Relaxed structures: amorphous SiO2/HfO2 with an oxide layer of 75% C and 25% Cs

Each slab has the added oxide between SiO2 below and HfO2 above. Learned potentials melted, quenched and relaxed it. DFT then relaxed only its middle, for up to 12 steps.

A slab (C6Cs2Hf24O109Si24), relaxed in r2SCAN:
165
Lattice="10.5 0 0 0 10.5 0 0 0 30" pbc="T T F"
O 8.751 1.072 5.006
O 0.899 1.515 5.123
O 9.747 3.645 5.213
O 7.981 8.925 5.283
O 6.188 0.344 5.484
O 3.649 1.097 5.538
O 9.071 6.394 5.49
Si 9.928 2.061 5.593
Si 7.746 10.481 5.723
O 7.373 4.471 5.862
Si 8.949 4.845 5.995
Si 2.13 1.106 6.121
Si 8.864 7.868 6.165
O 10.311 8.581 6.244
Si 5.07 1.144 6.336
O 5.533 2.681 6.502
O 1.906 10.106 6.698
Si 6.373 3.944 7.013
O 9.815 1.931 7.223
O 8.029 0.079 7.329
O 2.064 2.247 7.255
O 5.334 5.141 7.354
Si 0.784 9.171 7.381
O 9.45 4.824 7.552
O 8.181 7.773 7.65
O 4.922 0.519 7.836
O 1.421 7.861 8.066
Si 9.256 0.728 8.161
O 7.304 3.575 8.306
O 10.433 10.126 8.393
O 3.167 4.187 8.503
Si 4.35 5.271 8.622
Si 2.384 2.801 8.718
O 3.718 6.763 8.702
Si 8.524 4.512 8.858
Si 8.064 7.473 9.238
Si 2.281 7.257 9.268
Si 4.603 0.853 9.384
O 7.916 5.891 9.39
O 3.219 1.671 9.497
O 8.736 1.267 9.565
O 1.087 3.019 9.617
O 5.244 4.939 9.91
O 9.368 8.064 10.037
O 5.717 1.805 10.062
O 9.31 3.975 10.142
O 1.638 5.992 10.066
O 6.774 8.007 10.09
O 4.466 10.024 10.29
O 2.318 8.42 10.378
Si 0.133 3.387 10.854
Si 8.8 1.229 11.189
Si 5.085 4.953 11.511
O 10.136 2.051 11.635
Si 1.987 5.557 11.61
Si 9.318 8.681 11.557
O 8.801 10.191 11.602
Si 5.935 2.036 11.663
Si 6.608 7.68 11.706
O 3.488 5.017 11.792
O 7.519 1.89 11.886
O 0.885 4.394 11.897
Si 1.899 8.435 11.942
Si 4.511 9.921 11.921
O 5.935 6.235 12.021
O 5.548 3.534 12.118
O 0.326 8.787 12.156
O 8.141 7.806 12.314
O 5.604 8.795 12.315
O 5.029 0.892 12.429
O 1.95 6.906 12.523
O 3.032 9.47 12.524
O 9.022 1.174 14.286
C 9.789 2.016 14.507
O 0.108 2.821 14.697
O 2.546 4.473 14.765
C 2.924 3.38 14.924
O 3.313 2.287 14.988
O 1.276 10.036 15.298
O 3.59 9.861 15.43
C 2.435 9.95 15.382
O 7.788 3.668 15.793
Cs 0.456 5.688 16.689
O 4.04 6.436 16.813
O 9.636 1.143 16.982
C 7.434 3.795 16.976
Cs 5.631 0.852 17.322
O 6.138 3.841 17.295
C 9.654 0.08 17.439
C 3.844 7.563 17.382
O 2.647 7.98 17.645
O 2.894 3.82 17.7
O 4.857 8.273 17.758
O 9.65 9.474 17.819
O 8.301 3.889 17.957
Hf 4.616 4.848 18.193
O 3.442 1.249 19.28
O 7.825 1.507 19.289
O 0.459 4.123 19.331
O 6.174 5.807 19.303
O 7.604 7.988 19.34
O 0.398 1.62 19.407
Hf 2.296 2.962 19.423
Hf 9.257 2.917 19.545
O 3.75 6.405 19.515
O 0.358 6.819 19.479
Hf 5.605 7.951 19.727
O 4.19 3.779 19.813
Hf 2.194 7.864 19.791
Hf 9.376 8.205 20.077
O 0.811 9.306 20.149
O 5.959 9.921 20.233
O 3.686 8.991 20.43
O 8.907 4.455 20.826
Hf 4.046 0.445 20.944
Hf 7.36 0.645 20.996
Hf 0.37 5.393 20.97
Hf 0.328 0.528 21.081
Hf 7.143 5.501 21.092
O 8.991 9.845 21.099
O 2.114 4.249 21.171
Hf 3.937 5.222 21.23
O 2.161 1.38 21.524
O 9.218 1.859 21.487
O 2.064 6.824 21.515
O 9.158 6.906 21.534
O 5.662 7.055 21.538
O 5.628 1.58 21.565
O 5.734 4.4 21.686
O 0.383 0.508 23.203
O 3.884 0.503 23.201
O 7.388 0.502 23.201
O 0.391 5.759 23.208
O 3.883 5.751 23.205
O 7.384 5.752 23.203
O 0.386 3.036 23.394
O 3.885 3.029 23.397
O 7.387 3.028 23.397
O 0.388 8.284 23.397
O 3.886 8.278 23.399
O 7.387 8.278 23.398
Hf 2.134 1.917 23.683
Hf 5.635 1.915 23.684
Hf 9.138 1.916 23.686
Hf 2.136 7.165 23.692
Hf 5.636 7.165 23.688
Hf 9.138 7.167 23.687
Hf 0.387 4.502 24.789
Hf 3.885 4.5 24.788
Hf 7.387 4.5 24.786
Hf 0.387 9.754 24.787
Hf 3.887 9.752 24.785
Hf 7.388 9.751 24.786
O 2.135 0.546 25.155
O 5.636 0.544 25.157
O 9.134 0.545 25.161
O 2.134 3.352 25.212
O 5.636 3.352 25.211
O 9.138 3.353 25.214
O 2.136 5.795 25.168
O 5.634 5.793 25.161
O 9.133 5.794 25.158
O 2.136 8.605 25.215
O 5.637 8.603 25.212
O 9.138 8.603 25.214

A slab (C6Cs2Hf24O109Si24), relaxed in r2SCAN:
165
Lattice="10.5 0 0 0 10.5 0 0 0 31" pbc="T T F"
O 8.5 3.417 5.171
O 6.526 1.433 5.689
Si 7.221 2.867 6.09
O 3.839 0.305 6.259
O 5.876 3.805 6.303
Si 9.366 3.855 6.56
Si 5.399 0.698 6.655
O 9.153 5.465 6.713
O 0.466 3.497 6.78
O 6.089 9.77 6.923
O 1.533 9.385 7.11
Si 2.679 0.043 7.407
O 8.234 2.994 7.442
O 3.312 3.668 7.403
O 7.688 7.738 7.501
O 1.906 1.447 7.638
Si 4.943 3.433 7.614
Si 1.785 3.06 7.705
O 5.182 1.82 7.846
Si 8.811 6.591 7.833
O 10.291 7.312 8.026
Si 6.584 8.789 8.09
Si 1.046 8.331 8.289
O 2.461 7.602 8.732
O 5.242 8.067 8.713
O 5.672 4.279 8.793
O 3.459 9.999 8.752
O 8.081 5.749 9.031
O 7.314 9.8 9.139
O 1.367 3.552 9.202
Si 3.756 8.474 9.284
O 0.505 9.265 9.503
Si 6.833 4.952 9.716
O 3.47 3.189 10.693
Si 1.877 3.492 10.722
O 7.515 3.882 10.745
O 5.999 5.978 10.668
Si 7.639 9.882 10.709
O 3.737 8.343 10.893
O 8.801 8.782 10.951
Si 10.407 8.987 10.964
O 8.138 0.78 11.39
O 6.234 9.598 11.451
O 1.22 2.307 11.642
O 1.587 4.845 11.6
O 0.552 7.698 11.686
O 5.093 1.523 11.864
O 0.304 10.259 11.869
Si 4.257 2.896 12.09
Si 8.091 4.164 12.25
O 9.594 4.702 12.184
Si 5.769 5.682 12.249
Si 5.542 0.11 12.53
O 4.977 4.278 12.472
Si 3.997 8.181 12.485
O 5.064 7.005 12.842
Si 0.533 4.858 12.865
O 7.206 5.349 12.924
Si 8.045 1.185 12.984
O 8.048 2.786 13.095
O 4.385 9.648 13.114
Si 1.641 2.33 13.238
Si 1.066 7.648 13.232
O 3.232 2.566 13.303
O 2.661 7.76 13.26
Si 0.178 10.38 13.473
O 6.681 0.539 13.604
O 9.24 0.508 13.832
O 0.645 6.191 13.769
O 0.847 3.601 13.853
O 1.286 0.945 13.979
O 8.211 8.051 14.02
O 0.462 8.905 14.084
C 7.543 8.304 14.936
O 4.582 4.21 15.716
O 6.83 8.571 15.811
O 8.565 5.561 15.864
C 4.029 5.121 16.176
C 9.467 5.071 16.389
O 7.161 2.61 16.503
O 3.46 6.044 16.592
O 10.394 4.524 16.845
C 6.202 2.139 16.925
Cs 1.171 10.413 17.22
O 5.208 1.614 17.269
O 9.638 7.961 17.395
O 2.17 2.759 17.688
O 6.272 5.79 18.247
O 8.946 9.892 18.24
Cs 4.98 8.402 18.31
C 9.394 8.67 18.373
O 9.781 1.992 18.468
O 4.992 4.066 18.802
Hf 3.65 2.467 18.931
Hf 0.562 3.401 18.899
C 5.943 4.915 19.028
O 3.181 0.623 19.422
O 10.431 5.189 19.499
O 7.018 2.267 19.565
O 9.649 8.273 19.61
Hf 8.503 0.908 19.659
O 6.923 10.057 19.954
O 2.355 3.456 20.054
O 6.58 4.777 20.222
O 3.224 8.728 20.616
O 10.13 0.136 20.826
O 10.243 3.078 20.834
O 4.518 2.219 21.122
O 3.408 5.755 21.249
O 5.953 7.507 21.249
Hf 3.13 0.163 21.351
Hf 6.611 2.819 21.393
Hf 10.148 5.185 21.407
Hf 10.094 8.591 21.543
O 0.825 6.928 21.592
Hf 6.588 9.31 21.648
O 8.718 6.741 21.712
O 8.13 1.539 21.756
Hf 3.218 3.838 21.811
Hf 6.878 5.936 21.926
Hf 2.721 7.427 21.913
O 1.825 1.567 22.029
Hf 10.351 1.657 22.135
O 8.223 4.308 22.264
O 1.461 9.39 22.339
O 4.859 10.043 22.34
O 1.342 4.409 22.424
O 5.256 4.389 22.393
O 8.44 9.378 22.402
O 3.182 2.944 23.969
O 6.679 2.947 23.972
O 10.185 2.951 23.968
O 3.184 8.195 23.96
O 6.683 8.199 23.965
O 10.183 8.201 23.969
O 3.185 0.222 24.163
O 6.685 0.227 24.158
O 10.185 0.227 24.155
O 3.183 5.469 24.157
O 6.685 5.474 24.159
O 10.182 5.478 24.166
Hf 1.434 9.609 24.447
Hf 4.935 9.609 24.447
Hf 8.435 9.61 24.447
Hf 1.43 4.359 24.451
Hf 4.933 4.355 24.451
Hf 8.434 4.361 24.453
Hf 10.185 1.694 25.549
Hf 3.185 6.943 25.544
Hf 6.685 6.945 25.548
Hf 3.184 1.692 25.554
Hf 6.685 1.692 25.553
Hf 10.184 6.948 25.554
O 1.43 2.986 25.926
O 4.929 2.988 25.93
O 8.436 2.986 25.923
O 1.436 8.238 25.92
O 4.933 8.237 25.919
O 8.433 8.24 25.921
O 1.433 0.544 25.976
O 4.937 0.546 25.975
O 8.435 0.544 25.975
O 1.436 5.797 25.977
O 4.934 5.796 25.971
O 8.432 5.798 25.982

A slab (C6Cs2Hf24O109Si24), relaxed in r2SCAN:
165
Lattice="10.5 0 0 0 10.5 0 0 0 30" pbc="T T F"
O 1.021 2.878 5.124
O 8.848 3.365 5.103
O 9.662 0.844 5.254
O 3.728 3.622 5.289
O 1.872 5.429 5.31
O 8.555 5.945 5.333
O 8.934 8.699 5.251
O 5.6 1.878 5.592
Si 10.038 2.383 5.643
O 6.349 4.383 5.585
Si 2.183 3.877 5.719
Si 7.954 4.515 5.85
O 3.03 7.819 5.938
Si 5.149 3.364 6.037
Si 8.817 10.15 5.986
Si 9.135 7.288 6.052
O 4.617 9.996 6.106
O 7.244 10.468 6.102
O 0.26 7.228 6.23
Si 1.817 6.752 6.266
Si 5.798 0.552 6.482
Si 4.233 8.568 6.772
O 5.679 7.827 6.968
O 10.024 2.492 7.271
O 2.139 3.711 7.34
O 8.223 7.359 7.411
O 8.171 4.303 7.465
O 9.385 9.998 7.487
O 4.959 3.397 7.665
O 2.187 6.271 7.777
O 5.723 0.973 8.064
Si 6.803 7.678 8.136
Si 9.48 3.697 8.213
O 0.044 4.913 8.316
O 3.749 8.803 8.287
O 1.15 9.013 8.284
Si 1.66 4.864 8.372
Si 10.202 9.527 8.768
Si 5.293 2.333 8.86
O 6.265 6.494 9.125
Si 2.455 8.821 9.211
O 7.07 8.934 9.188
O 9.293 3.159 9.707
O 9.511 8.34 9.662
O 10.351 0.295 9.765
O 6.504 2.909 9.785
O 4.073 2.088 9.928
O 2.168 4.589 9.854
O 2.328 7.514 10.147
O 2.602 10.062 10.225
Si 8.111 8.667 10.457
Si 6.105 6.555 10.747
O 4.69 7.162 11.236
Si 9.504 3.206 11.307
Si 6.519 3.511 11.302
O 6.096 5.061 11.322
O 7.395 7.445 11.27
Si 10.016 0.238 11.353
Si 1.857 4.511 11.442
Si 3.106 7.254 11.549
O 8.614 9.866 11.47
Si 3.894 2.192 11.56
O 0.253 4.21 11.691
Si 2.413 10.054 11.832
O 9.854 1.743 11.881
O 8.024 3.502 11.918
O 2.754 3.273 11.958
O 5.376 2.65 12.12
O 2.396 5.898 12.118
O 0.816 10.169 12.156
O 3.363 0.811 12.273
O 2.888 8.612 12.446
O 5.892 9.772 12.488
C 5.644 10.135 13.56
O 5.596 7.182 14.197
O 6.984 5.339 14.426
C 6.242 6.238 14.388
O 5.397 0.022 14.628
O 1.685 0.233 15.533
O 3.536 4.453 15.459
O 10.41 7.757 15.913
Cs 5.974 2.919 16.239
Cs 0.797 3.992 16.189
C 2.433 10.162 16.205
C 3.935 5.351 16.287
C 9.63 7.069 16.405
O 5.141 5.696 16.458
O 8.847 6.292 16.815
O 3.215 9.583 16.849
O 8.951 1.938 17.093
O 2.987 5.928 17.07
O 8.956 10.161 17.149
C 9.277 0.804 17.556
O 9.906 0.856 18.747
O 2.056 0.808 18.914
O 1.987 4.102 18.911
O 7.265 4.313 18.861
O 7.271 7.756 18.896
O 2.018 7.892 18.91
O 4.556 0.831 18.981
O 4.475 4.178 18.964
O 9.749 4.333 18.96
O 4.483 7.84 18.988
O 9.747 7.753 18.975
O 7.411 0.81 19.052
Hf 3.216 6.081 19.075
Hf 8.415 2.661 19.298
Hf 8.447 6.039 19.326
Hf 8.4 9.417 19.258
Hf 3.233 9.539 19.329
Hf 3.216 2.519 19.423
Hf 0.648 4.279 20.434
Hf 5.824 4.321 20.446
Hf 0.653 7.786 20.423
Hf 0.675 0.782 20.479
Hf 5.916 0.795 20.476
Hf 5.84 7.759 20.452
O 1.739 6.025 20.553
O 6.983 2.607 20.724
O 7.016 6.03 20.725
O 6.976 9.492 20.708
O 1.764 2.496 20.846
O 1.77 9.567 20.765
O 9.715 9.618 20.829
O 9.72 2.481 20.85
O 4.477 6.025 20.86
O 9.726 6.035 20.915
O 4.473 9.56 20.934
O 4.49 2.535 20.979
O 0.373 0.791 22.578
O 5.626 0.794 22.598
O 0.373 4.286 22.582
O 5.623 4.293 22.597
O 0.373 7.792 22.58
O 5.626 7.788 22.596
O 3.097 0.79 22.785
O 8.344 0.787 22.782
O 3.099 4.287 22.788
O 8.344 4.289 22.775
O 3.1 7.792 22.787
O 8.345 7.787 22.772
Hf 4.215 2.538 23.083
Hf 9.462 2.539 23.06
Hf 4.216 6.04 23.08
Hf 9.464 6.038 23.06
Hf 4.214 9.541 23.079
Hf 9.462 9.538 23.059
Hf 1.621 0.788 24.168
Hf 6.88 0.786 24.179
Hf 1.625 4.285 24.17
Hf 6.881 4.288 24.177
Hf 1.625 7.789 24.168
Hf 6.882 7.785 24.175
O 0.331 2.538 24.535
O 0.332 6.039 24.534
O 0.329 9.544 24.534
O 2.773 2.536 24.604
O 5.586 2.542 24.557
O 8.029 2.539 24.593
O 2.771 6.038 24.597
O 5.585 6.04 24.556
O 8.029 6.038 24.591
O 2.77 9.539 24.601
O 5.585 9.541 24.552
O 8.028 9.532 24.593

A slab (C6Cs2Hf24O109Si24), relaxed in r2SCAN:
165
Lattice="10.5 0 0 0 10.5 0 0 0 31" pbc="T T F"
O 0.058 4.29 5.458
O 0.013 8.662 5.45
O 8.322 10.027 5.529
O 9.067 2.102 5.567
O 1.52 6.485 5.701
O 8.272 7.332 5.724
O 6.614 1.457 5.848
O 2.605 4.09 5.823
O 2.578 8.879 5.79
O 8.034 4.657 5.92
Si 9.26 3.594 6.127
Si 9.034 8.709 6.1
Si 8.101 0.973 6.203
Si 1.323 4.971 6.198
Si 1.286 8.006 6.178
O 4.821 10.1 6.213
O 4.25 2.17 6.307
O 4.728 7.453 6.344
O 4.949 4.838 6.646
Si 3.943 8.838 6.64
Si 5.319 1.043 6.703
Si 3.852 3.66 6.735
Si 8.076 6.075 6.727
Si 5.199 6.271 7.35
O 6.773 6.34 7.611
O 9.481 3.463 7.744
O 9.126 8.83 7.724
O 8.233 0.871 7.826
O 1.112 4.947 7.826
O 9.29 6.03 7.809
O 1.049 8.034 7.791
O 3.565 8.89 8.219
O 5.707 0.946 8.293
O 3.523 3.583 8.296
Si 10.117 4.784 8.448
Si 10.39 8.672 8.727
O 4.507 6.543 8.797
Si 7.152 0.854 9.045
O 1.491 1.993 9.072
O 0.365 10.096 9.341
Si 2.756 2.934 9.503
Si 3.848 7.886 9.456
O 7.372 2.15 10.006
O 10.027 4.685 10.028
O 10.051 7.71 9.976
O 7.365 10.066 10.05
Si 0.712 0.977 10.083
O 3.756 2.002 10.389
O 2.601 7.381 10.367
O 4.718 8.836 10.448
O 2.271 4.138 10.464
O 9.877 1.685 10.621
Si 8.44 2.08 11.231
O 1.682 0.756 11.381
Si 9.702 4.67 11.608
Si 9.877 7.645 11.579
Si 7.591 9.865 11.675
Si 3.105 1.463 11.781
O 8.555 3.553 11.922
O 6.08 6.142 12.039
O 9.268 6.185 12.006
Si 2.424 7.261 11.986
O 8.817 8.821 11.995
Si 4.635 9.296 12.005
Si 2.128 4.231 12.066
O 7.972 0.868 12.224
O 4.076 0.303 12.347
O 0.87 7.731 12.276
O 0.538 4.231 12.423
O 6.227 9.336 12.413
O 2.684 5.713 12.492
O 2.836 2.854 12.657
O 3.568 8.228 12.67
C 6.014 5.373 12.91
O 5.933 4.591 13.76
O 7.321 7.295 14.781
C 7.604 8.402 14.977
O 9.426 4.784 15.057
C 10.492 5.243 15.1
O 1.078 5.701 15.07
O 7.915 9.508 15.145
O 1.996 1.371 15.851
O 3.789 0.125 16.316
O 3.645 5.935 16.414
C 2.567 0.552 16.535
O 4.604 7.942 16.487
Cs 5.006 3.103 16.802
C 4.637 6.685 16.784
Cs 9.74 1.219 16.999
O 10.424 7.002 17.139
O 5.627 6.21 17.446
O 0.947 4.255 17.474
Hf 1.781 6.014 17.483
O 8.415 7.842 17.619
O 2.027 10.445 17.626
C 9.69 7.719 17.863
Hf 3.872 9.266 17.917
O 2.42 7.818 18.206
O 10.13 8.446 18.883
O 5.557 9.006 18.893
O 4.048 1.056 18.955
O 3.074 5.062 18.967
Hf 6.841 7.297 18.959
O 1.096 2.034 19.176
O 0.753 6.042 19.433
Hf 1.242 3.935 19.464
O 7.986 5.845 19.543
O 6.79 2.247 19.592
Hf 2.172 0.588 19.82
O 9.118 0.542 19.939
O 3.252 9.192 19.971
O 9.883 3.79 20.237
Hf 1.509 7.841 20.157
O 5.211 6.913 20.443
O 7.546 8.456 20.439
Hf 5.049 1.776 20.502
Hf 8.475 2.318 20.567
Hf 3.942 5.309 20.857
Hf 9.27 9.293 20.858
O 0.924 9.79 20.866
Hf 9.257 5.624 21.005
Hf 4.973 8.897 21.025
O 5.037 3.678 21.154
O 5.925 0.192 21.324
O 2.255 4.108 21.304
O 10.329 7.467 21.339
O 3.097 1.215 21.396
O 2.568 6.831 21.58
O 7.821 4.028 21.675
O 8.349 1.411 22.384
O 0.48 1.881 22.606
O 3.522 9.383 22.572
O 0.167 5.175 22.713
O 8.443 6.257 22.781
O 8.615 9.088 22.837
O 5.026 5.471 22.897
O 5.93 8.846 22.978
Hf 1.533 3.64 23.143
Hf 6.96 0.191 23.246
Hf 1.819 0.295 23.178
Hf 6.517 3.953 23.164
O 5.823 2.031 23.319
Hf 1.425 6.902 23.4
O 0.967 8.871 23.515
O 2.846 2.191 23.67
Hf 7.097 7.375 23.926
Hf 9.517 1.876 24.088
O 2.461 5.097 24.149
O 8.151 3.371 24.21
Hf 9.306 5.184 24.306
Hf 4.305 9.011 24.381
Hf 9.69 9.155 24.547
O 7.028 5.447 24.612
O 3.009 7.425 24.607
O 0.338 0.427 24.699
O 0.113 3.565 24.731
Hf 4.316 5.684 24.712
O 8.339 0.333 24.754
Hf 4.432 1.782 24.751
O 10.389 6.844 24.792
O 3.11 0.073 24.911
O 5.623 0.092 24.872
O 5.394 7.397 25.145
O 4.763 3.732 25.226
O 8.156 8.133 25.319

A slab (C6Cs2Hf24O109Si24), relaxed in r2SCAN:
165
Lattice="10.5 0 0 0 10.5 0 0 0 30" pbc="T T F"
O 4.976 3.59 5.09
O 7.311 4.863 5.142
O 5.118 6.359 5.151
O 6.064 8.851 5.202
O 5.819 0.955 5.292
O 8.28 0.032 5.423
O 8.697 2.614 5.396
O 0.345 1.408 5.469
O 3.318 1.573 5.569
Si 5.746 4.946 5.607
Si 4.845 2.131 5.842
O 3.46 8.271 5.806
Si 6.719 10.214 5.827
O 9.864 5.05 5.9
Si 5.002 7.804 5.88
Si 9.296 1.217 5.972
Si 8.514 4.124 5.954
Si 1.825 1.175 6.146
O 1.703 10.051 6.152
O 1.164 7.209 6.357
Si 2.095 8.552 6.632
Si 0.31 5.913 6.931
O 5.679 4.941 7.239
O 1.847 2.175 7.434
O 5.481 2.404 7.352
O 7.958 3.794 7.451
O 5.318 7.782 7.48
O 6.62 9.999 7.465
O 9.252 0.925 7.602
O 1.253 4.799 7.664
Si 6.4 3.652 7.923
O 9.771 6.56 7.957
O 2.117 8.838 8.231
Si 1.799 3.466 8.413
Si 5.643 9.071 8.414
O 8.858 8.914 8.631
O 4.357 10.012 8.731
Si 8.902 0.025 8.917
O 3.233 3.888 9.116
Si 9.398 7.488 9.191
Si 2.889 9.716 9.37
O 6.539 3.647 9.499
O 0.899 2.882 9.656
O 7.585 0.542 9.759
O 6.068 8.447 9.847
O 2.393 0.664 9.948
O 10.108 0.152 10.002
O 8.274 6.649 9.993
O 0.16 7.66 10.2
O 2.871 8.645 10.555
Si 1.687 1.929 10.738
Si 3.472 4.267 10.707
O 3.071 5.845 10.846
Si 6.459 3.739 11.095
Si 7.238 0.736 11.356
O 4.946 4.217 11.363
O 2.681 3.025 11.461
Si 3.084 7.346 11.493
Si 5.941 8.472 11.478
Si 10.115 0.181 11.632
Si 8.091 6.365 11.575
O 6.677 2.228 11.651
O 7.494 4.848 11.722
Si 0.22 7.693 11.829
O 6.208 10.054 11.846
O 0.762 1.304 11.927
O 7.094 7.524 12.112
O 4.57 7.772 12.063
O 8.648 0.613 12.156
O 9.543 6.641 12.315
O 10.424 9.229 12.268
O 1.703 7.326 12.382
O 3.609 5.596 13.845
C 4.657 5.788 14.316
O 5.716 6.051 14.712
O 10.078 0.391 14.813
C 9 0.035 15.065
O 7.952 10.075 15.249
Cs 2.094 2.122 15.258
O 8.627 2.447 16.097
O 4.214 3.922 16.07
O 5.113 9.093 16.096
Cs 9.517 5.537 16.538
C 5.88 8.433 16.635
C 8.017 2.439 17.169
O 6.659 7.743 17.152
C 3.841 4.08 17.252
O 1.942 0.055 17.436
O 1.871 8.272 17.443
O 2.526 4.131 17.514
O 7.654 3.567 17.731
O 7.745 1.326 17.811
C 2.255 9.399 17.844
O 4.659 4.166 18.246
O 2.94 9.392 19.009
O 0.334 5.901 19.245
O 8.043 6.021 19.189
O 0.394 2.427 19.283
Hf 6.598 4.358 19.318
O 8.159 9.323 19.292
O 5.632 9.416 19.286
O 2.927 2.329 19.359
O 2.814 5.971 19.393
O 5.572 6.18 19.379
Hf 6.907 0.54 19.519
O 5.932 2.345 19.533
Hf 1.851 4.144 19.517
O 0.477 9.435 19.488
Hf 1.654 0.757 19.645
Hf 1.606 7.572 19.644
Hf 6.959 7.694 19.727
O 8.349 3.973 20.57
Hf 9.463 5.84 20.735
O 8.441 0.839 20.779
Hf 4.356 2.408 20.821
Hf 9.521 9.416 20.82
Hf 9.655 2.491 20.883
Hf 4.226 5.958 20.855
Hf 4.323 9.426 20.861
O 3.136 0.569 21.036
O 3.099 7.787 21.046
O 3.15 4.141 21.067
O 8.398 7.624 21.144
O 5.64 4.26 21.221
O 5.683 0.584 21.305
O 0.43 0.73 21.316
O 0.389 4.198 21.278
O 0.377 7.591 21.271
O 5.665 7.748 21.347
O 4.506 2.43 22.963
O 9.757 2.426 22.963
O 4.508 5.923 22.958
O 9.755 5.928 22.958
O 4.505 9.44 22.956
O 9.754 9.438 22.954
O 1.781 2.428 23.162
O 7.031 2.425 23.152
O 1.778 5.925 23.155
O 7.029 5.921 23.159
O 1.779 9.43 23.152
O 7.028 9.425 23.155
Hf 0.662 0.678 23.447
Hf 5.912 0.675 23.444
Hf 0.665 4.175 23.45
Hf 5.913 4.172 23.449
Hf 0.666 7.678 23.442
Hf 5.918 7.673 23.445
Hf 3.249 2.427 24.549
Hf 8.496 2.423 24.545
Hf 3.251 5.925 24.541
Hf 8.501 5.922 24.544
Hf 3.25 9.43 24.539
Hf 8.501 9.427 24.541
O 4.539 0.678 24.918
O 9.788 0.675 24.919
O 4.541 4.177 24.922
O 9.788 4.177 24.918
O 4.542 7.679 24.911
O 9.793 7.679 24.911
O 2.097 0.675 24.973
O 7.345 0.675 24.97
O 2.1 4.179 24.976
O 7.348 4.171 24.974
O 2.104 7.678 24.964
O 7.354 7.673 24.97

A slab (C6Cs2Hf24O109Si24), relaxed in r2SCAN:
165
Lattice="10.5 0 0 0 10.5 0 0 0 31" pbc="T T F"
O 4.485 0.013 5.058
O 4.401 7.62 5.121
O 4.502 2.638 5.605
O 2.312 8.982 5.699
Si 3.951 9.093 5.657
O 3.802 5.15 5.8
Si 5.057 1.201 6.055
O 6.688 1.162 6.22
O 2.048 3.235 6.433
Si 3.596 3.694 6.449
Si 4.222 6.594 6.402
O 0.42 6.954 6.835
Si 1.615 8.083 6.908
O 8.996 0.065 7.107
O 10.227 4.294 7.058
O 5.656 6.439 7.144
O 4.698 9.013 7.121
O 8.428 6.353 7.334
O 2.917 7.122 7.316
Si 7.608 0.792 7.536
Si 0.862 3.185 7.533
O 4.47 0.941 7.573
Si 9.959 5.845 7.574
O 0.477 1.61 7.716
O 0.916 9.347 7.709
Si 10.395 0.1 7.97
O 4.059 3.789 7.996
Si 6.963 6.134 8.036
O 6.933 4.547 8.327
Si 5.059 10.08 8.269
O 8.03 2.126 8.408
O 6.671 10.283 8.435
O 1.39 3.783 8.96
Si 7.19 3.249 9.233
O 10.221 5.753 9.199
O 6.848 7.079 9.35
O 5.798 2.499 9.512
Si 4.347 3.208 9.457
O 9.912 10.351 9.484
O 4.343 9.593 9.605
O 3.382 2.047 10.024
Si 0.663 4.727 10.062
O 4.396 4.438 10.535
O 7.731 3.811 10.648
Si 7.125 7.619 10.852
O 8.369 8.655 10.869
Si 9.719 9.535 10.854
O 1.662 5.607 10.982
O 10.409 3.715 11.089
O 0.524 8.615 11.179
Si 4.464 9.329 11.198
O 5.796 8.41 11.425
Si 3.386 1.551 11.569
O 7.513 6.302 11.739
O 1.829 1.202 11.781
O 3.115 8.642 11.763
O 4.425 0.323 11.862
O 9.72 0.217 11.965
Si 7.491 4.688 11.998
Si 4.464 4.257 12.159
Si 1.613 8.616 12.394
O 3.889 2.775 12.51
O 6.017 4.375 12.639
Si 1.907 5.699 12.6
Si 0.558 0.768 12.692
Si 10.23 3.661 12.715
O 3.475 5.336 12.857
O 8.708 4.219 12.992
O 1.559 7.183 13.151
O 0.025 2.175 13.344
O 0.876 4.655 13.307
O 1.221 9.893 13.377
O 6.782 0.273 14.422
O 8.872 8.452 14.364
C 7.797 8.086 14.612
O 6.723 7.694 14.819
C 5.894 0.854 14.888
O 4.967 1.439 15.286
O 2.449 4.851 15.821
O 9.925 5.734 15.846
C 2.229 3.714 15.927
O 2.022 2.569 15.999
C 0.072 6.679 16.038
O 0.721 7.626 16.197
Cs 6.817 4.679 16.507
Cs 2.748 9.921 16.819
O 7.244 1.641 17.093
C 8.333 1.035 17.424
O 4.906 6.863 17.493
O 8.378 10.234 17.461
O 5.578 9.843 17.719
O 7.806 7.14 17.821
O 9.35 1.639 17.907
C 3.884 6.374 18.113
O 3.878 5.106 18.372
O 2.916 7.125 18.422
Hf 6.299 8.189 18.535
Hf 5.829 1.042 18.768
O 8.986 4.509 18.855
O 3.892 1.532 19.047
O 5.865 3.179 19.064
O 0.587 6.056 19.141
O 10.14 8.426 19.126
O 0.881 0.29 19.27
Hf 9.481 10.363 19.34
Hf 8.968 6.59 19.407
O 1.962 3.086 19.487
Hf 3.906 3.563 19.791
Hf 1.402 7.862 19.839
O 7.696 8.985 19.844
O 7.557 1.346 19.948
Hf 0.296 4.221 19.948
O 2.895 9.306 19.972
Hf 7.656 3.551 20.125
O 7.179 5.721 20.114
O 5.22 7.505 20.149
Hf 2.416 0.838 20.379
O 5.531 10.429 20.426
O 9.45 2.977 21.014
O 3.86 5.157 21.151
O 9.651 5.73 21.169
Hf 5.707 5.911 21.426
Hf 4.361 8.925 21.396
Hf 7.259 10.255 21.449
O 9.304 10.455 21.377
O 3.929 2.688 21.744
O 6.377 3.878 21.663
O 1.208 4.136 21.703
O 0.993 8.044 21.691
O 1.283 1.24 21.953
O 3.536 0.099 22.112
O 6.262 8.765 22.323
O 8.951 7.991 22.37
Hf 0.053 2.71 22.78
O 3.758 7.7 22.788
Hf 2.764 4.444 22.916
Hf 10.226 6.315 23.061
Hf 10.158 9.572 23.139
Hf 5.468 2.724 23.219
O 6.279 6.314 23.245
O 6.316 0.636 23.318
O 1.772 6.006 23.463
Hf 2.675 0.915 23.698
O 9.865 4.34 23.744
O 9.824 1.172 23.84
Hf 7.537 7.958 23.779
O 1.923 2.843 23.87
O 7.345 3.047 24.036
O 4.557 4.467 23.972
O 1.39 9.97 24.001
O 0.303 7.881 24.249
Hf 2.394 8.039 24.253
O 8.48 9.637 24.396
O 4.391 1.658 24.522
O 8.601 6.38 24.485
Hf 5.431 10.223 24.935
Hf 8.113 1.296 24.956
Hf 5.199 6.18 24.995
O 3.511 9.771 24.953
O 5.997 8.251 25.105
Hf 8.237 4.423 25.17
O 3.444 6.912 25.497
O 6.583 5.181 25.969
O 6.671 0.604 26.125
O 8.836 2.767 26.075
